Relaxed point defects in MgPd3 (I4/mmm)

Each is one defect in a periodic cell, named by the atoms that it adds and removes. Nearby atoms may have rearranged, and its site needn't be the most stable one. Unless it was free, the lattice is the bulk crystal's, which may come from another functional.

One interstitial S atom (Mg18Pd54S), relaxed in r2SCAN with the lattice free:
73
Lattice="-5.9432 -5.9431 7.9084 5.9431 -5.9431 7.9084 -23.7726 0 15.8169" pbc="T T T"
Pd -3.961 -3.965 5.928
Pd -0.024 -3.965 5.928
Mg -5.953 -1.997 5.97
Pd -3.933 -5.926 7.917
Pd -0.051 -5.926 7.917
Pd 3.951 -5.759 7.917
Pd -5.922 -3.937 7.917
Pd -1.992 -3.948 7.917
Pd -7.935 -1.997 7.917
Mg -1.992 -5.957 9.863
Mg -5.894 -5.898 9.915
Mg 1.91 -5.898 9.915
Pd -3.961 -3.965 9.906
Pd -7.935 -3.947 9.929
Mg -9.918 -1.997 9.863
Pd -5.916 -7.94 11.891
Pd -1.992 -7.94 11.871
Pd 1.932 -7.94 11.891
Pd -3.968 -5.964 11.871
Pd -0.016 -5.964 11.871
Pd -7.935 -5.921 11.891
Pd -9.911 -3.972 11.871
Pd -5.959 -3.972 11.871
Pd -11.859 -1.997 11.851
Pd -1.992 -9.891 13.813
Mg -7.935 -7.94 13.837
Pd -13.878 -5.989 13.813
Pd -9.904 -5.971 13.836
Pd -5.967 -5.971 13.836
Mg -15.92 -4.038 13.826
Mg -11.837 -4.038 13.826
Pd -17.871 -1.997 13.813
Mg -3.975 -7.94 13.878
Pd -4.005 -9.881 15.825
Pd -9.887 -7.94 15.825
Pd -5.984 -7.94 15.825
Pd -15.892 -5.999 15.825
Pd -11.865 -5.999 15.825
Pd -7.935 -5.988 15.825
Pd -13.878 -4.177 15.825
Pd -17.881 -4.01 15.825
Pd -19.822 -1.997 15.825
Pd -5.967 -9.908 17.814
Mg -11.896 -7.94 17.772
Mg -7.935 -7.94 17.813
Pd -17.853 -5.971 17.814
Pd -13.878 -5.989 17.838
Pd -9.904 -5.971 17.814
Mg -19.822 -3.979 17.772
Mg -15.92 -4.038 17.824
Pd -21.772 -1.997 17.838
Pd -7.935 -9.959 19.76
Pd -13.878 -7.94 19.779
Pd -9.954 -7.94 19.76
Pd -15.854 -5.964 19.779
Pd -11.903 -5.964 19.779
Pd -19.822 -5.921 19.76
Pd -21.797 -3.972 19.779
Pd -17.846 -3.972 19.779
Pd -19.822 -7.94 21.555
Pd -15.829 -7.94 21.721
Mg -21.863 -5.898 21.735
Mg -17.78 -5.898 21.735
Mg -13.878 -9.922 21.787
Mg -25.765 -5.957 21.787
Pd -15.819 -9.953 23.734
Pd -22.002 -7.94 23.734
S -19.822 -7.94 23.734
Pd -17.641 -7.94 23.734
Mg -17.78 -9.981 25.732
Pd -23.814 -7.94 25.746
Pd -19.822 -7.94 25.913
Pd -19.822 -9.959 27.707
